Relaxed structures from a DFT study of a free-standing (110) film of 4 cation layers cut from non-polar orthorhombic (Pbcn) HfO2; indexed on a 4.9 × 5.7 × 5.2 Å cell, with 3 H2O taken up on each face per 39 Å² cell

They can include metastable forms, forms that only their symmetry keeps from distorting, and reference structures, such as a clean host or a free molecule. Many lattices were held, and may come from another functional. Learned potentials proposed many of the starting structures, and made any amorphous part.

A film (12 H, 16 Hf and 38 O atoms), relaxed in r2SCAN+rVV10:
66
Lattice="5.2045 0 0 0 7.5226 0 0 0 31.8" pbc="T T F"
O 1.112 3.265 7.001
H 3.509 1.09 7.11
H 1.858 2.633 7.101
H 5.187 5.287 7.239
H 0.316 2.774 7.253
O 3.408 1.846 7.697
O 4.708 5.844 7.86
H 1.779 4.082 8.293
H 0.315 7.435 8.426
O 0.389 0.618 9.099
O 2.233 4.373 9.127
Hf 3.923 5.437 9.641
Hf 3.872 1.692 9.657
O 4.82 3.49 9.85
O 3.01 7.249 9.875
O 2.178 2.067 10.756
O 0.399 5.832 10.793
Hf 1.319 0.106 10.995
Hf 1.281 3.879 11.009
O 4.825 1.19 11.538
O 2.986 4.921 11.551
O 2.221 0.063 12.813
O 0.38 3.816 12.823
Hf 3.917 1.119 13.362
Hf 3.894 4.88 13.369
O 2.991 2.919 13.584
O 4.814 6.684 13.582
O 0.402 1.51 14.494
O 2.2 5.27 14.493
Hf 1.299 3.321 14.716
Hf 1.308 7.085 14.708
O 3.01 0.605 15.265
O 4.8 4.366 15.271
O 2.201 3.258 16.534
O 0.411 7.019 16.528
Hf 3.912 0.543 17.084
Hf 3.904 4.301 17.091
O 4.81 2.354 17.305
O 3.011 6.116 17.305
O 2.22 0.945 18.215
O 0.397 4.702 18.217
Hf 1.295 2.745 18.437
Hf 1.317 6.507 18.43
O 4.831 0.048 18.976
O 2.99 3.801 18.987
O 2.224 6.465 20.248
O 0.385 2.674 20.262
Hf 3.892 3.758 20.805
Hf 3.93 7.507 20.79
O 3.032 1.797 21.043
O 4.812 5.554 21.006
O 0.391 0.374 21.95
O 2.201 4.137 21.924
Hf 1.339 2.171 22.143
Hf 1.288 5.948 22.158
O 4.823 3.246 22.7
O 2.978 7.013 22.672
H 4.896 3.951 23.374
H 3.433 7.301 23.505
O 0.504 5.541 23.94
O 1.803 2.015 24.103
H 4.896 1.084 24.548
H 0.026 6.098 24.562
H 3.355 1.225 24.701
H 1.703 2.771 24.69
O 4.1 0.593 24.799

A film (12 H, 16 Hf and 38 O atoms), relaxed in r2SCAN+rVV10:
66
Lattice="5.2045 0 0 0 7.5226 0 0 0 31.8" pbc="T T F"
O 0.829 3.529 7
H 0.318 4.362 7.079
H 4.105 6.231 7.107
H 2.786 2.305 7.181
H 0.155 2.851 7.18
O 3.502 1.919 7.694
O 4.603 5.786 7.798
H 1.785 4.005 8.309
H 0.379 7.493 8.395
O 0.416 0.637 9.099
O 2.227 4.344 9.129
Hf 3.87 1.674 9.614
Hf 3.917 5.408 9.668
O 4.818 3.483 9.885
O 3.017 7.238 9.873
O 2.204 2.056 10.762
O 0.41 5.826 10.758
Hf 1.329 0.1 11.001
Hf 1.282 3.852 11.016
O 4.849 1.191 11.541
O 2.973 4.942 11.553
O 2.231 0.063 12.815
O 0.377 3.83 12.828
Hf 3.924 1.13 13.349
Hf 3.891 4.891 13.375
O 2.988 2.928 13.576
O 4.822 6.691 13.576
O 0.404 1.518 14.492
O 2.201 5.278 14.501
Hf 1.3 3.33 14.718
Hf 1.312 7.098 14.71
O 3.016 0.615 15.263
O 4.798 4.374 15.271
O 2.202 3.267 16.536
O 0.414 7.03 16.529
Hf 3.914 0.552 17.083
Hf 3.905 4.31 17.094
O 4.812 2.364 17.306
O 3.014 6.126 17.307
O 2.222 0.955 18.216
O 0.399 4.712 18.218
Hf 1.296 2.754 18.439
Hf 1.319 6.517 18.432
O 4.834 0.058 18.977
O 2.992 3.81 18.989
O 2.227 6.475 20.25
O 0.388 2.684 20.264
Hf 3.894 3.768 20.807
Hf 3.933 7.517 20.791
O 3.035 1.807 21.046
O 4.815 5.564 21.007
O 2.203 4.147 21.927
O 0.394 0.383 21.952
Hf 1.342 2.181 22.146
Hf 1.291 5.959 22.161
O 4.825 3.255 22.702
O 2.981 7.022 22.673
H 4.899 3.961 23.376
H 3.436 7.311 23.507
O 0.507 5.551 23.942
O 1.806 2.024 24.105
H 4.899 1.093 24.549
H 0.029 6.107 24.565
H 3.358 1.235 24.702
H 1.706 2.78 24.693
O 4.103 0.602 24.8

A film (12 H, 16 Hf and 38 O atoms), relaxed in r2SCAN+rVV10:
66
Lattice="5.2045 0 0 0 7.5226 0 0 0 31.8" pbc="T T F"
O 0.819 3.525 7.004
H 0.308 4.359 7.083
H 4.099 6.229 7.11
H 2.779 2.298 7.185
H 0.144 2.848 7.184
O 3.496 1.915 7.697
O 4.598 5.784 7.801
H 1.776 4.002 8.31
H 0.371 7.485 8.399
O 0.41 0.63 9.103
O 2.219 4.342 9.13
Hf 3.864 1.667 9.618
Hf 3.91 5.403 9.67
O 4.809 3.478 9.887
O 3.011 7.233 9.877
O 2.197 2.051 10.763
O 0.402 5.822 10.762
Hf 1.323 0.094 11.005
Hf 1.276 3.846 11.016
O 4.844 1.187 11.544
O 2.964 4.938 11.554
O 2.227 0.057 12.819
O 0.371 3.824 12.827
Hf 3.919 1.124 13.352
Hf 3.886 4.889 13.373
O 2.984 2.924 13.575
O 4.819 6.686 13.578
O 0.4 1.512 14.494
O 2.197 5.273 14.501
Hf 1.294 3.325 14.713
Hf 1.308 7.092 14.715
O 3.012 0.61 15.266
O 4.794 4.372 15.268
O 2.193 3.263 16.532
O 0.411 7.021 16.535
Hf 3.912 0.542 17.085
Hf 3.899 4.308 17.088
O 4.803 2.359 17.298
O 3.006 6.121 17.307
O 2.22 0.946 18.222
O 0.384 4.709 18.226
Hf 1.288 2.745 18.427
Hf 1.321 6.508 18.449
O 4.835 0.056 18.981
O 2.978 3.807 18.973
O 0.369 2.693 20.247
O 2.249 6.447 20.256
Hf 3.933 0.016 20.795
Hf 3.886 3.788 20.785
O 3.014 1.812 21.04
O 4.809 5.583 21.035
O 0.416 0.4 21.924
O 2.216 4.155 21.913
Hf 1.317 2.229 22.13
Hf 1.271 5.966 22.183
O 4.832 3.294 22.669
O 3.022 7.001 22.698
H 2.984 0.145 23.402
H 4.39 3.633 23.49
O 2.004 1.847 23.999
O 0.903 5.719 24.103
H 2.758 4.783 24.617
H 0.187 5.334 24.617
H 1.506 1.403 24.691
H 2.922 3.272 24.716
O 3.432 4.106 24.796
